Relaxed surfaces of Ti2VO5 (C2/c)

Miller indices refer to the conventional cell with roughly a = 10.1 Å, b = 5.1 Å, c = 7.1 Å, beta = 110.6°. A slab's termination, or an adsorbate's site, needn't be the most stable one. Unless it was free, the lattice is the bulk crystal's, which may come from another functional.

A (10-1) slab with O2H added as an adsorbate (1 H, 62 O, 24 Ti and 12 V atoms, net moment 1 μB), relaxed in r2SCAN+U with the first 30 atoms held:
99
Lattice="10.2377 0 0 -5.1156 10.0629 0 0 0 24.6706" pbc="T T F"
O 6.112 1.528 6.209
O 1.524 6.513 6.224
O 4.55 7.603 6.817
O 3.084 2.545 6.882
O 8.451 2.802 6.863
O -0.718 7.883 6.934
Ti 7.451 1.081 7.164
Ti 0.212 6.082 7.222
O 5.964 4.313 7.34
O -3.388 9.322 7.394
O 1.801 9.273 7.506
O 9.438 0.44 7.616
Ti 2.658 0.857 7.636
O 0.782 4.223 7.574
O -1.765 5.552 7.642
Ti 5.047 5.914 7.558
V 5.051 2.399 7.742
V 2.641 7.371 7.731
V -0.094 2.371 7.861
V -2.455 7.478 7.851
O 3.363 5.426 8.031
O 4.346 0.469 8.125
Ti 7.732 3.965 8.108
Ti 5.051 8.942 8.134
Ti 0.156 8.874 8.223
Ti 2.454 3.777 8.264
O 6.849 1.963 8.714
O 5.985 6.87 8.795
O 0.858 6.983 8.764
O 1.689 1.844 8.858
O 3.983 2.997 9.431
O -1.121 3.07 9.425
O 3.71 8.078 9.371
O -1.44 8.038 9.489
O 1.8 4.151 10.145
O 6.917 4.217 10.063
O -4.343 9.234 10.06
O 0.761 9.218 10.175
Ti 7.735 2.208 10.527
Ti -0.096 7.234 10.616
Ti 5.073 7.246 10.587
Ti 2.669 2.213 10.671
O 8.565 0.587 10.796
O -0.863 5.589 10.824
O 4.261 5.616 10.841
O 3.43 0.554 10.906
V -0.012 3.704 11.085
V 5.134 3.718 11.069
V -2.554 8.74 11.1
V 2.57 8.76 11.071
O 5.976 1.817 11.314
O -3.424 6.862 11.333
O 1.701 6.865 11.346
O 0.881 1.838 11.368
Ti 0.092 0.202 11.546
Ti 5.196 0.193 11.626
Ti -2.64 5.2 11.559
Ti 2.495 5.242 11.594
O 8.401 3.233 12.02
O 4.369 8.307 12.007
O 3.352 3.242 12.071
O -0.748 8.259 12.106
O 1.136 4.352 12.713
O 6.229 4.414 12.741
O -3.655 9.44 12.72
O 1.448 9.433 12.798
O 9.402 0.475 13.396
O -1.678 5.468 13.368
O 3.374 5.511 13.398
O 4.236 0.526 13.501
Ti 5.023 8.57 13.907
Ti 2.534 3.465 13.977
Ti 7.725 3.572 13.956
Ti 0.077 8.493 14.006
O 5.846 6.953 14.146
O 6.803 1.939 14.322
V 0.098 4.964 14.308
V -2.62 10.045 14.35
V 7.642 0.027 14.434
O 1.793 1.841 14.4
V 5.145 5.051 14.379
O 0.767 6.906 14.522
O -0.804 3.146 14.647
O 4.333 3.195 14.574
Ti -2.618 6.525 14.642
O 3.315 8.225 14.601
O -1.741 8.264 14.694
Ti -0.193 1.329 14.935
Ti 5.095 1.473 14.911
Ti 2.755 6.345 14.951
O 7.02 4.74 15.25
O -4.302 9.629 15.202
O 1.826 4.58 15.264
O 0.72 9.671 15.295
O 8.73 0.791 15.912
O 4.11 5.866 15.893
O 3.483 0.38 16.314
H -1.075 9.668 16.524
O 4.36 1.482 16.667

A (10-1) slab with O2H added as an adsorbate (1 H, 62 O, 24 Ti and 12 V atoms, net moment 1 μB), relaxed in r2SCAN+U with the first 30 atoms held:
99
Lattice="10.2377 0 0 -5.1156 10.0629 0 0 0 24.6706" pbc="T T F"
O 6.112 1.528 6.209
O 1.524 6.513 6.224
O 4.55 7.603 6.817
O 3.084 2.545 6.882
O 8.451 2.802 6.863
O -0.718 7.883 6.934
Ti 7.451 1.081 7.164
Ti 0.212 6.082 7.222
O 5.964 4.313 7.34
O -3.388 9.322 7.394
O 1.801 9.273 7.506
O 9.438 0.44 7.616
Ti 2.658 0.857 7.636
O 0.782 4.223 7.574
O -1.765 5.552 7.642
Ti 5.047 5.914 7.558
V 5.051 2.399 7.742
V 2.641 7.371 7.731
V -0.094 2.371 7.861
V -2.455 7.478 7.851
O 3.363 5.426 8.031
O 4.346 0.469 8.125
Ti 7.732 3.965 8.108
Ti 5.051 8.942 8.134
Ti 0.156 8.874 8.223
Ti 2.454 3.777 8.264
O 6.849 1.963 8.714
O 5.985 6.87 8.795
O 0.858 6.983 8.764
O 1.689 1.844 8.858
O 3.98 2.998 9.435
O -1.127 3.072 9.43
O 3.707 8.081 9.37
O -1.443 8.042 9.491
O 6.895 4.222 10.04
O 1.8 4.155 10.146
O -4.343 9.234 10.056
O 0.754 9.206 10.181
Ti 7.738 2.182 10.518
Ti -0.099 7.253 10.626
Ti 5.062 7.264 10.59
Ti 2.666 2.206 10.678
O 8.559 0.585 10.808
O -0.873 5.592 10.8
O 4.262 5.62 10.836
O 3.434 0.558 10.911
V -0.01 3.714 11.09
V 5.127 3.723 11.073
V -2.557 8.748 11.102
V 2.567 8.754 11.072
O 5.987 1.827 11.316
O -3.414 6.867 11.317
O 1.698 6.858 11.342
O 0.882 1.849 11.371
Ti 7.592 5.201 11.489
Ti 0.12 0.194 11.568
Ti 5.207 0.199 11.646
Ti 2.5 5.241 11.586
O 8.391 3.258 12.023
O 4.362 8.313 12.004
O 3.347 3.242 12.081
O -0.762 8.256 12.127
O 1.143 4.369 12.722
O 6.235 4.455 12.745
O -3.662 9.447 12.717
O 1.457 9.408 12.783
O -1.662 5.56 13.32
O 9.421 0.469 13.415
O 3.412 5.539 13.387
O 4.308 0.524 13.485
Ti 7.764 3.555 13.932
Ti 5.013 8.635 13.943
Ti 2.528 3.452 13.992
O 5.918 6.937 14.02
Ti 0.116 8.516 14.019
O 6.816 2.011 14.33
V 0.124 5.033 14.311
V 7.644 0.062 14.442
V 5.158 5.035 14.371
V -2.592 10.001 14.418
O 1.799 1.885 14.479
Ti -2.63 6.53 14.522
O 0.859 6.936 14.501
O -0.794 3.201 14.61
O 4.359 3.253 14.572
O 3.344 8.206 14.653
O -1.679 8.09 14.808
Ti 5.101 1.456 14.89
Ti 2.798 6.36 14.927
Ti -0.17 1.333 14.982
O 7.082 4.838 15.244
O 1.852 4.632 15.268
O -4.388 9.591 15.257
O 0.712 9.699 15.33
O 4.232 5.86 15.827
O 8.762 0.898 15.976
O 3.448 0.304 16.394
O 4.267 1.486 16.594
H -1.033 9.654 16.599

A (10-1) slab with O2H added as an adsorbate (1 H, 62 O, 24 Ti and 12 V atoms, net moment 1 μB), relaxed in r2SCAN+U with the first 30 atoms held:
99
Lattice="10.2377 0 0 -5.1156 10.0629 0 0 0 24.6706" pbc="T T F"
O 6.112 1.528 6.209
O 1.524 6.513 6.224
O 4.55 7.603 6.817
O 3.084 2.545 6.882
O 8.451 2.802 6.863
O -0.718 7.883 6.934
Ti 7.451 1.081 7.164
Ti 0.212 6.082 7.222
O 5.964 4.313 7.34
O -3.388 9.322 7.394
O 1.801 9.273 7.506
O 9.438 0.44 7.616
Ti 2.658 0.857 7.636
O 0.782 4.223 7.574
O -1.765 5.552 7.642
Ti 5.047 5.914 7.558
V 5.051 2.399 7.742
V 2.641 7.371 7.731
V -0.094 2.371 7.861
V -2.455 7.478 7.851
O 3.363 5.426 8.031
O 4.346 0.469 8.125
Ti 7.732 3.965 8.108
Ti 5.051 8.942 8.134
Ti 0.156 8.874 8.223
Ti 2.454 3.777 8.264
O 6.849 1.963 8.714
O 5.985 6.87 8.795
O 0.858 6.983 8.764
O 1.689 1.844 8.858
O 3.981 2.995 9.434
O -1.124 3.076 9.425
O 3.709 8.079 9.37
O -1.44 8.04 9.494
O 6.896 4.22 10.036
O -4.337 9.24 10.048
O 1.805 4.151 10.149
O 0.752 9.21 10.189
Ti 7.74 2.195 10.518
Ti -0.089 7.25 10.623
Ti 5.058 7.246 10.587
Ti 2.665 2.214 10.68
O 8.56 0.584 10.785
O -0.864 5.593 10.803
O 4.264 5.613 10.842
O 3.436 0.561 10.92
V -0.009 3.71 11.086
V 5.125 3.715 11.072
V -2.554 8.749 11.107
V 2.568 8.76 11.07
O 5.987 1.825 11.316
O -3.42 6.866 11.315
O 1.704 6.865 11.345
O 0.875 1.842 11.368
Ti 0.104 0.191 11.531
Ti -2.642 5.202 11.488
Ti 2.494 5.242 11.611
Ti 5.204 0.206 11.657
O 8.401 3.255 12.014
O 4.365 8.313 11.995
O 3.344 3.238 12.086
O -0.75 8.255 12.134
O 1.127 4.372 12.715
O 6.257 4.411 12.725
O -3.688 9.452 12.719
O 1.487 9.448 12.8
O -1.695 5.566 13.321
O 9.371 0.479 13.392
O 3.396 5.513 13.398
O 4.296 0.497 13.499
Ti 7.672 3.555 13.918
Ti 5.037 8.623 13.926
Ti 2.527 3.461 14.002
O 5.923 6.967 14.045
Ti 0.047 8.493 14.021
O 6.782 1.943 14.314
V 0.087 5.006 14.304
V 5.182 5.055 14.378
V -2.617 10.022 14.399
V 7.632 0.018 14.452
O 1.738 1.892 14.459
O 0.804 6.93 14.482
O -0.834 3.179 14.597
O 4.311 3.178 14.609
Ti -2.642 6.508 14.563
O 3.32 8.264 14.598
O -1.698 8.106 14.824
Ti -0.199 1.362 14.906
Ti 5.056 1.47 14.911
Ti 2.772 6.352 14.947
O -4.427 9.636 15.243
O 1.814 4.619 15.265
O 7.107 4.824 15.283
O 0.758 9.66 15.298
O 8.654 0.854 15.854
O 4.124 5.939 15.902
O 3.479 0.293 16.367
H -1.049 9.604 16.558
O 4.341 1.423 16.668

A (10-1) slab with O2H added as an adsorbate (1 H, 62 O, 24 Ti and 12 V atoms, net moment 3 μB), relaxed in r2SCAN+U with the first 30 atoms held:
99
Lattice="10.2377 0 0 -5.1156 10.0629 0 0 0 24.6706" pbc="T T F"
O 6.112 1.528 6.209
O 1.524 6.513 6.224
O 4.55 7.603 6.817
O 3.084 2.545 6.882
O 8.451 2.802 6.863
O -0.718 7.883 6.934
Ti 7.451 1.081 7.164
Ti 0.212 6.082 7.222
O 5.964 4.313 7.34
O -3.388 9.322 7.394
O 1.801 9.273 7.506
O 9.438 0.44 7.616
Ti 2.658 0.857 7.636
O 0.782 4.223 7.574
O -1.765 5.552 7.642
Ti 5.047 5.914 7.558
V 5.051 2.399 7.742
V 2.641 7.371 7.731
V -0.094 2.371 7.861
V -2.455 7.478 7.851
O 3.363 5.426 8.031
O 4.346 0.469 8.125
Ti 7.732 3.965 8.108
Ti 5.051 8.942 8.134
Ti 0.156 8.874 8.223
Ti 2.454 3.777 8.264
O 6.849 1.963 8.714
O 5.985 6.87 8.795
O 0.858 6.983 8.764
O 1.689 1.844 8.858
O 3.976 2.997 9.432
O -1.122 3.074 9.426
O 3.712 8.079 9.368
O -1.441 8.039 9.493
O 1.793 4.153 10.144
O 6.913 4.223 10.063
O -4.341 9.236 10.057
O 0.761 9.21 10.175
Ti 7.738 2.202 10.519
Ti -0.092 7.239 10.612
Ti 5.068 7.248 10.589
Ti 2.664 2.201 10.676
O 8.559 0.585 10.789
O -0.868 5.594 10.824
O 4.254 5.616 10.832
O 3.438 0.556 10.915
V -0.016 3.708 11.091
V 5.125 3.725 11.065
V -2.553 8.745 11.11
V 2.574 8.757 11.062
O 5.981 1.833 11.305
O -3.423 6.866 11.334
O 1.705 6.862 11.337
O 0.876 1.835 11.372
Ti 0.093 0.186 11.544
Ti 5.221 0.207 11.64
Ti -2.642 5.205 11.552
Ti 2.491 5.239 11.581
O 8.391 3.234 12.023
O 4.363 8.303 12.003
O 3.339 3.243 12.075
O -0.734 8.257 12.118
O 1.131 4.371 12.724
O 6.202 4.439 12.741
O -3.692 9.441 12.717
O 1.505 9.442 12.78
O 9.354 0.469 13.408
O -1.671 5.452 13.366
O 3.397 5.531 13.385
O 4.318 0.53 13.47
Ti 5.065 8.56 13.929
Ti 2.509 3.46 13.976
Ti 7.749 3.551 13.953
Ti 0.059 8.47 13.987
O 5.869 6.921 14.141
O 6.801 1.945 14.306
V 0.101 4.971 14.337
O 1.745 1.897 14.446
V 5.144 5.025 14.374
V -2.598 10.039 14.371
V 7.624 0.007 14.456
O 0.823 6.912 14.477
O 4.337 3.226 14.569
Ti -2.583 6.506 14.647
O 3.34 8.218 14.624
O -0.805 3.152 14.658
O -1.655 8.181 14.745
Ti -0.177 1.298 14.93
Ti 5.092 1.473 14.876
Ti 2.775 6.35 14.923
O 6.992 4.704 15.224
O -4.395 9.617 15.237
O 1.845 4.619 15.271
O 0.779 9.671 15.269
O 4.169 5.837 15.843
O 8.668 0.812 15.86
O 3.487 0.34 16.336
O 4.371 1.457 16.631
H -1.069 9.638 16.559

A (10-1) slab (60 O, 24 Ti and 12 V atoms), relaxed in r2SCAN+U with the first 30 atoms held:
96
Lattice="10.2377 0 0 -5.1156 10.0629 0 0 0 24.6706" pbc="T T F"
O 6.112 1.528 6.209
O 1.524 6.513 6.224
O 4.55 7.603 6.817
O 3.084 2.545 6.882
O 8.451 2.802 6.863
O -0.718 7.883 6.934
Ti 7.451 1.081 7.164
Ti 0.212 6.082 7.222
O 5.964 4.313 7.34
O -3.388 9.322 7.394
O 1.801 9.273 7.506
O 9.438 0.44 7.616
Ti 2.658 0.857 7.636
O 0.782 4.223 7.574
O -1.765 5.552 7.642
Ti 5.047 5.914 7.558
V 5.051 2.399 7.742
V 2.641 7.371 7.731
V -0.094 2.371 7.861
V -2.455 7.478 7.851
O 3.363 5.426 8.031
O 4.346 0.469 8.125
Ti 7.732 3.965 8.108
Ti 5.051 8.942 8.134
Ti 0.156 8.874 8.223
Ti 2.454 3.777 8.264
O 6.849 1.963 8.714
O 5.985 6.87 8.795
O 0.858 6.983 8.764
O 1.689 1.844 8.858
O 3.978 3.003 9.436
O -1.123 3.078 9.428
O 3.702 8.078 9.372
O -1.437 8.037 9.487
O 6.899 4.231 10.059
O -4.358 9.237 10.053
O 1.812 4.154 10.163
O 0.775 9.195 10.151
Ti 7.732 2.211 10.521
Ti -0.097 7.237 10.623
Ti 5.056 7.262 10.591
Ti 2.668 2.216 10.686
O 8.54 0.592 10.802
O -0.879 5.597 10.824
O 3.425 0.554 10.854
O 4.253 5.622 10.85
V -0.005 3.722 11.092
V 5.119 3.73 11.075
V -2.556 8.747 11.087
V 2.566 8.753 11.077
O 5.971 1.831 11.284
O -3.43 6.882 11.324
O 0.88 1.846 11.378
O 1.703 6.852 11.361
Ti 7.573 5.223 11.539
Ti 0.084 0.205 11.552
Ti 5.202 0.189 11.569
Ti 2.503 5.235 11.611
O 8.4 3.274 12.007
O 4.353 8.306 12.012
O 3.356 3.227 12.122
O -0.746 8.269 12.111
O 1.143 4.365 12.746
O 6.188 4.466 12.742
O -3.683 9.444 12.68
O 1.431 9.433 12.775
O 9.399 0.464 13.406
O 4.275 0.603 13.355
O -1.67 5.504 13.366
O 3.424 5.499 13.438
Ti 7.85 3.645 13.923
Ti 5.02 8.589 13.943
Ti 2.515 3.472 14.037
Ti 0.083 8.553 14.02
O 6.896 1.995 14.095
O 5.856 6.947 14.151
V 0.117 5.039 14.326
V -2.641 10.049 14.289
V 7.618 0.058 14.421
V 5.185 5.035 14.429
O 1.784 1.9 14.529
O 0.823 6.983 14.542
Ti 5.227 1.524 14.597
Ti -2.602 6.59 14.645
O -0.753 3.199 14.658
O 3.333 8.217 14.655
O -1.677 8.254 14.711
O 4.321 3.168 14.775
Ti -0.195 1.315 14.969
Ti 2.782 6.37 14.957
O 7.005 4.749 15.222
O -4.371 9.618 15.236
O 1.827 4.65 15.302
O 0.6 9.901 15.331
O 4.175 5.855 15.868
O 8.714 0.896 15.951

A (10-1) slab with OH added as an adsorbate (1 H, 61 O, 24 Ti and 12 V atoms, net moment 1 μB), relaxed in r2SCAN+U with the first 30 atoms held:
98
Lattice="10.2377 0 0 -5.1156 10.0629 0 0 0 24.6706" pbc="T T F"
O 6.112 1.528 6.209
O 1.524 6.513 6.224
O 4.55 7.603 6.817
O 3.084 2.545 6.882
O 8.451 2.802 6.863
O -0.718 7.883 6.934
Ti 7.451 1.081 7.164
Ti 0.212 6.082 7.222
O 5.964 4.313 7.34
O -3.388 9.322 7.394
O 1.801 9.273 7.506
O 9.438 0.44 7.616
Ti 2.658 0.857 7.636
O 0.782 4.223 7.574
O -1.765 5.552 7.642
Ti 5.047 5.914 7.558
V 5.051 2.399 7.742
V 2.641 7.371 7.731
V -0.094 2.371 7.861
V -2.455 7.478 7.851
O 3.363 5.426 8.031
O 4.346 0.469 8.125
Ti 7.732 3.965 8.108
Ti 5.051 8.942 8.134
Ti 0.156 8.874 8.223
Ti 2.454 3.777 8.264
O 6.849 1.963 8.714
O 5.985 6.87 8.795
O 0.858 6.983 8.764
O 1.689 1.844 8.858
O 3.982 3.002 9.435
O -1.126 3.077 9.426
O 3.71 8.079 9.374
O -1.44 8.043 9.49
O 6.89 4.222 10.038
O -4.344 9.238 10.062
O 1.808 4.153 10.157
O 0.772 9.206 10.163
Ti 7.741 2.2 10.525
Ti -0.097 7.235 10.619
Ti 5.066 7.255 10.592
Ti 2.665 2.222 10.679
O 8.568 0.59 10.797
O -0.873 5.588 10.8
O 3.433 0.562 10.882
O 4.265 5.624 10.863
V -0.016 3.713 11.087
V 5.124 3.72 11.078
V -2.556 8.757 11.1
V 2.576 8.757 11.075
O 5.983 1.82 11.308
O -3.42 6.876 11.321
O 1.7 6.866 11.349
O 0.876 1.85 11.364
Ti 7.582 5.202 11.497
Ti 0.107 0.204 11.559
Ti 5.204 0.186 11.595
Ti 2.494 5.247 11.619
O 8.386 3.269 12.02
O 4.383 8.32 12.02
O 3.352 3.235 12.101
O -0.761 8.255 12.102
O 1.118 4.384 12.712
O 6.238 4.432 12.736
O -3.615 9.502 12.744
O 1.421 9.414 12.773
O -1.71 5.609 13.318
O 4.242 0.522 13.434
O 9.378 0.464 13.383
O 3.369 5.486 13.437
Ti 7.652 3.582 13.938
Ti 2.52 3.478 14
Ti 0.075 8.509 14.015
Ti 4.937 8.636 13.953
O 5.875 6.983 14.053
O 6.749 2.011 14.324
V 0.067 5.021 14.293
V 2.458 0.006 14.398
V 7.599 0.079 14.411
O 1.702 1.884 14.373
V 5.157 5.05 14.417
Ti -2.676 6.566 14.533
O 0.768 6.936 14.533
O -0.854 3.216 14.594
O 4.253 3.148 14.732
O -1.77 8.221 14.715
O 3.304 8.216 14.65
Ti 5.021 1.389 14.84
Ti -0.259 1.392 14.925
Ti 2.749 6.335 14.998
O -4.371 9.655 15.222
O 1.776 4.59 15.283
O 7.105 4.886 15.288
O 0.689 9.723 15.303
O 3.508 0.801 15.981
O 8.718 0.893 15.953
O 4.09 5.9 15.955
H 3.011 1.502 16.414

A (10-1) slab with O added as an adsorbate (61 O, 24 Ti and 12 V atoms, net moment 2 μB), relaxed in r2SCAN+U with the first 30 atoms held:
97
Lattice="10.2377 0 0 -5.1156 10.0629 0 0 0 24.6706" pbc="T T F"
O 6.112 1.528 6.209
O 1.524 6.513 6.224
O 4.55 7.603 6.817
O 3.084 2.545 6.882
O 8.451 2.802 6.863
O -0.718 7.883 6.934
Ti 7.451 1.081 7.164
Ti 0.212 6.082 7.222
O 5.964 4.313 7.34
O -3.388 9.322 7.394
O 1.801 9.273 7.506
O 9.438 0.44 7.616
Ti 2.658 0.857 7.636
O 0.782 4.223 7.574
O -1.765 5.552 7.642
Ti 5.047 5.914 7.558
V 5.051 2.399 7.742
V 2.641 7.371 7.731
V -0.094 2.371 7.861
V -2.455 7.478 7.851
O 3.363 5.426 8.031
O 4.346 0.469 8.125
Ti 7.732 3.965 8.108
Ti 5.051 8.942 8.134
Ti 0.156 8.874 8.223
Ti 2.454 3.777 8.264
O 6.849 1.963 8.714
O 5.985 6.87 8.795
O 0.858 6.983 8.764
O 1.689 1.844 8.858
O 3.981 3.005 9.433
O -1.129 3.075 9.425
O 3.712 8.081 9.375
O -1.443 8.042 9.493
O 6.888 4.225 10.037
O -4.339 9.235 10.068
O 1.804 4.154 10.154
O 0.774 9.206 10.161
Ti 7.745 2.188 10.525
Ti -0.096 7.231 10.614
Ti 5.07 7.252 10.587
Ti 2.666 2.221 10.677
O 8.578 0.589 10.805
O -0.878 5.586 10.796
O 3.431 0.561 10.867
O 4.263 5.626 10.862
V -0.021 3.713 11.085
V 5.121 3.72 11.074
V -2.559 8.76 11.112
V 2.578 8.759 11.077
O 5.981 1.819 11.303
O -3.423 6.875 11.326
O 1.7 6.865 11.346
O 0.876 1.857 11.359
Ti 7.581 5.197 11.498
Ti 0.136 0.204 11.576
Ti 5.199 0.187 11.59
Ti 2.489 5.242 11.618
O 8.376 3.265 12.021
O 4.39 8.319 12.027
O 3.348 3.238 12.096
O -0.762 8.247 12.094
O 1.109 4.383 12.708
O 6.226 4.424 12.736
O 1.413 9.414 12.769
O -3.586 9.51 12.77
O -1.723 5.612 13.315
O 4.206 0.506 13.411
O 9.392 0.464 13.389
O 3.358 5.481 13.436
Ti 7.606 3.554 13.936
Ti 4.929 8.625 13.93
Ti 2.512 3.468 14.002
Ti 0.054 8.506 14.002
O 5.859 6.974 14.059
O 1.667 1.871 14.324
O 6.724 1.988 14.327
V 0.052 5.018 14.284
V 7.606 0.069 14.408
V 5.141 5.039 14.418
V 2.453 0.04 14.533
Ti -2.689 6.555 14.534
O 0.751 6.935 14.523
O -0.881 3.217 14.598
O 3.307 8.206 14.643
O 4.242 3.138 14.717
O -1.798 8.22 14.702
Ti 4.957 1.358 14.842
Ti -0.27 1.424 14.927
Ti 2.732 6.326 14.997
O -4.328 9.647 15.215
O 1.758 4.586 15.271
O 7.083 4.869 15.28
O 0.692 9.716 15.284
O 3.428 0.681 15.79
O 8.735 0.855 15.952
O 4.073 5.89 15.952

A (10-1) slab with O added as an adsorbate (61 O, 24 Ti and 12 V atoms), relaxed in r2SCAN+U with the first 30 atoms held:
97
Lattice="10.2377 0 0 -5.1156 10.0629 0 0 0 24.6706" pbc="T T F"
O 6.112 1.528 6.209
O 1.524 6.513 6.224
O 4.55 7.603 6.817
O 3.084 2.545 6.882
O 8.451 2.802 6.863
O -0.718 7.883 6.934
Ti 7.451 1.081 7.164
Ti 0.212 6.082 7.222
O 5.964 4.313 7.34
O -3.388 9.322 7.394
O 1.801 9.273 7.506
O 9.438 0.44 7.616
Ti 2.658 0.857 7.636
O 0.782 4.223 7.574
O -1.765 5.552 7.642
Ti 5.047 5.914 7.558
V 5.051 2.399 7.742
V 2.641 7.371 7.731
V -0.094 2.371 7.861
V -2.455 7.478 7.851
O 3.363 5.426 8.031
O 4.346 0.469 8.125
Ti 7.732 3.965 8.108
Ti 5.051 8.942 8.134
Ti 0.156 8.874 8.223
Ti 2.454 3.777 8.264
O 6.849 1.963 8.714
O 5.985 6.87 8.795
O 0.858 6.983 8.764
O 1.689 1.844 8.858
O 3.98 3 9.434
O -1.127 3.075 9.425
O 3.713 8.08 9.372
O -1.44 8.04 9.494
O 6.892 4.221 10.038
O -4.334 9.24 10.056
O 1.803 4.15 10.152
O 0.764 9.211 10.176
Ti 7.742 2.192 10.519
Ti -0.09 7.234 10.616
Ti 5.065 7.241 10.587
Ti 2.664 2.22 10.68
O 8.572 0.586 10.787
O -0.871 5.587 10.794
O 3.432 0.56 10.889
O 4.263 5.618 10.855
V -0.017 3.712 11.087
V 5.121 3.717 11.073
V -2.554 8.751 11.11
V 2.577 8.762 11.072
O 5.979 1.821 11.306
O -3.422 6.867 11.321
O 1.704 6.869 11.343
O 0.871 1.848 11.359
Ti 0.118 0.196 11.542
Ti 7.59 5.195 11.5
Ti 5.199 0.197 11.624
Ti 2.483 5.242 11.619
O 8.381 3.254 12.017
O 4.384 8.319 12.01
O 3.342 3.238 12.095
O -0.745 8.246 12.112
O 1.113 4.393 12.71
O 6.237 4.413 12.732
O -3.643 9.483 12.748
O 1.466 9.455 12.786
O -1.707 5.606 13.309
O 4.213 0.467 13.442
O 9.352 0.479 13.383
O 3.374 5.504 13.418
Ti 7.595 3.507 13.93
Ti 4.989 8.612 13.925
Ti 2.529 3.468 14.013
Ti 0.021 8.49 14.02
O 5.887 6.973 14.051
O 1.656 1.904 14.348
O 6.766 1.946 14.329
V 0.059 5.009 14.298
V 7.6 0.049 14.438
V 5.156 5.05 14.401
V 2.462 0.006 14.474
Ti -2.662 6.515 14.547
O 0.772 6.935 14.495
O -0.871 3.197 14.593
O 3.31 8.255 14.601
O 4.268 3.174 14.685
O -1.75 8.153 14.757
Ti -0.234 1.414 14.877
Ti 4.881 1.354 14.937
Ti 2.742 6.343 14.969
O -4.38 9.647 15.215
O 1.781 4.612 15.269
O 7.088 4.833 15.276
O 0.77 9.682 15.261
O 8.668 0.831 15.842
O 3.526 0.769 15.872
O 4.089 5.937 15.927

A (10-1) slab with O2H added as an adsorbate (1 H, 62 O, 24 Ti and 12 V atoms, net moment 1 μB), relaxed in r2SCAN+U with the first 30 atoms held:
99
Lattice="10.2377 0 0 -5.1156 10.0629 0 0 0 24.6706" pbc="T T F"
O 6.112 1.528 6.209
O 1.524 6.513 6.224
O 4.55 7.603 6.817
O 3.084 2.545 6.882
O 8.451 2.802 6.863
O -0.718 7.883 6.934
Ti 7.451 1.081 7.164
Ti 0.212 6.082 7.222
O 5.964 4.313 7.34
O -3.388 9.322 7.394
O 1.801 9.273 7.506
O 9.438 0.44 7.616
Ti 2.658 0.857 7.636
O 0.782 4.223 7.574
O -1.765 5.552 7.642
Ti 5.047 5.914 7.558
V 5.051 2.399 7.742
V 2.641 7.371 7.731
V -0.094 2.371 7.861
V -2.455 7.478 7.851
O 3.363 5.426 8.031
O 4.346 0.469 8.125
Ti 7.732 3.965 8.108
Ti 5.051 8.942 8.134
Ti 0.156 8.874 8.223
Ti 2.454 3.777 8.264
O 6.849 1.963 8.714
O 5.985 6.87 8.795
O 0.858 6.983 8.764
O 1.689 1.844 8.858
O 3.981 3.002 9.434
O -1.126 3.074 9.427
O 3.708 8.079 9.373
O -1.439 8.04 9.489
O 6.893 4.222 10.039
O -4.347 9.236 10.064
O 1.807 4.153 10.155
O 0.77 9.208 10.163
Ti 7.744 2.196 10.526
Ti -0.097 7.231 10.615
Ti 5.065 7.258 10.592
Ti 2.662 2.223 10.679
O 8.564 0.588 10.807
O -0.872 5.585 10.802
O 3.429 0.559 10.877
O 4.263 5.623 10.859
V -0.015 3.711 11.088
V 5.125 3.721 11.075
V -2.559 8.75 11.099
V 2.574 8.757 11.075
O 5.981 1.821 11.308
O -3.422 6.87 11.318
O 1.698 6.864 11.35
O 0.876 1.849 11.365
Ti 7.582 5.198 11.502
Ti 0.113 0.201 11.57
Ti 5.196 0.192 11.59
Ti 2.498 5.246 11.618
O 8.39 3.264 12.023
O 4.371 8.315 12.021
O 3.351 3.237 12.094
O -0.758 8.254 12.1
O 1.12 4.38 12.713
O 6.245 4.423 12.737
O -3.638 9.472 12.732
O 1.422 9.42 12.778
O -1.706 5.609 13.321
O 4.231 0.524 13.427
O 9.389 0.463 13.404
O 3.374 5.488 13.431
Ti 7.66 3.564 13.944
Ti 4.957 8.63 13.945
Ti 2.514 3.475 14
Ti 0.09 8.506 13.988
O 5.892 6.977 14.053
O 6.757 1.993 14.341
V 0.066 5.012 14.295
V 2.481 0.003 14.405
V 7.604 0.06 14.431
O 1.744 1.855 14.352
V 5.168 5.053 14.41
Ti -2.663 6.561 14.546
O 0.771 6.937 14.532
O -0.841 3.197 14.596
O 4.27 3.161 14.691
O -1.758 8.226 14.708
O 3.321 8.207 14.652
Ti 5 1.427 14.831
Ti -0.23 1.376 14.955
Ti 2.758 6.333 14.995
O -4.343 9.646 15.22
O 1.775 4.589 15.274
O 7.112 4.871 15.285
O 0.668 9.723 15.32
O 4.099 5.892 15.947
O 3.54 0.831 16.025
O 8.736 0.871 15.958
H -0.517 9.509 16.732
O -1.311 9.963 17.086
